Relaxed point defects in CoSb2O4 (P42/mbc)

Each is one defect in a periodic cell, named by the atoms that it adds and removes. Nearby atoms may have rearranged, and its site needn't be the most stable one. Unless it was free, the lattice is the bulk crystal's, which may come from another functional.

One O vacancy (Co12O47Sb24), relaxed in r2SCAN+U:
83
Lattice="0 8.5419 5.9618 8.5419 -8.5419 0 17.0838 0 -5.9618" pbc="T T T"
O 24.046 -5.818 -4.462
Co 17.09 -4.263 -4.454
O 18.625 -2.753 -4.493
Sb 19.879 -5.688 -2.976
O 17.948 -5.446 -2.982
O 16.221 -3.081 -2.987
Sb 14.284 -2.851 -2.956
Sb 22.835 -2.86 -2.996
Sb 18.617 -1.423 -2.993
O 11.993 -1.193 -2.959
O 20.546 -1.194 -2.991
O 13.606 1.167 -2.976
Sb 15.528 1.389 -2.965
O 17.968 3.11 -2.993
Sb 10.068 -1.43 -2.92
O 11.339 -6.946 -1.458
O 15.543 -5.762 -1.496
Co 17.083 -4.262 -1.512
O 18.627 -2.766 -1.507
O 5.777 -1.538 -1.471
O 14.359 -1.494 -1.487
O 22.902 -1.533 -1.502
Co 4.262 0.016 -1.474
Co 21.352 -0.02 -1.472
O 11.287 1.532 -1.472
O 19.839 1.529 -1.485
O 15.541 2.767 -1.513
Co 17.092 4.279 -1.523
O 10.06 -2.764 -1.42
Co 12.802 -0.01 -1.448
Sb 9.966 -7.037 -0.015
O 9.681 -5.102 0.046
O 7.359 -3.459 0.022
O 15.908 -3.432 0.006
Sb 19.931 -2.813 0.018
Sb 7.133 -1.529 -0.006
Sb 15.699 -1.503 -0.001
O 20.169 -0.881 -0.005
O 3.079 -0.843 -0.013
O 11.626 -0.841 0.033
O 22.515 0.845 -0.002
O 5.452 0.88 -0.001
O 13.998 0.888 -0.007
Sb 9.964 1.538 0.031
Sb 18.49 1.523 -0.002
Sb 5.675 2.815 0.005
Sb 14.226 2.819 0.003
Sb 22.738 2.773 -0.017
O 18.266 3.449 -0.009
O 9.721 3.467 0.009
O 15.918 5.1 -0.017
Sb 15.674 7.025 0.01
Sb 11.292 -2.778 0.193
Co 8.481 -4.368 1.517
O 5.791 -1.527 1.475
O 14.367 -1.493 1.489
Co 4.276 0 1.46
Co 12.837 0.025 1.47
Co 21.333 -0.02 1.471
O 2.752 1.521 1.485
O 19.833 1.529 1.482
O 11.336 1.59 1.482
O 7.005 2.768 1.507
O 15.556 2.767 1.5
Co 8.537 4.282 1.528
O 10.075 5.786 1.534
O 14.307 6.987 1.473
Sb 10.107 -1.543 2.77
O 7.69 -3.125 2.922
O 12.03 -1.188 2.972
O 5.092 1.178 2.982
O 13.648 1.193 2.987
Sb 7.023 1.406 2.973
Sb 15.574 1.428 2.99
Sb 2.817 2.847 2.977
Sb 11.353 2.907 2.99
O 9.416 3.103 2.998
O 7.671 5.455 3.001
Sb 5.737 5.703 2.966
O 1.533 5.779 4.391
O 7.006 2.738 4.469
Co 8.533 4.267 4.463
Sb 2.85 5.767 5.906
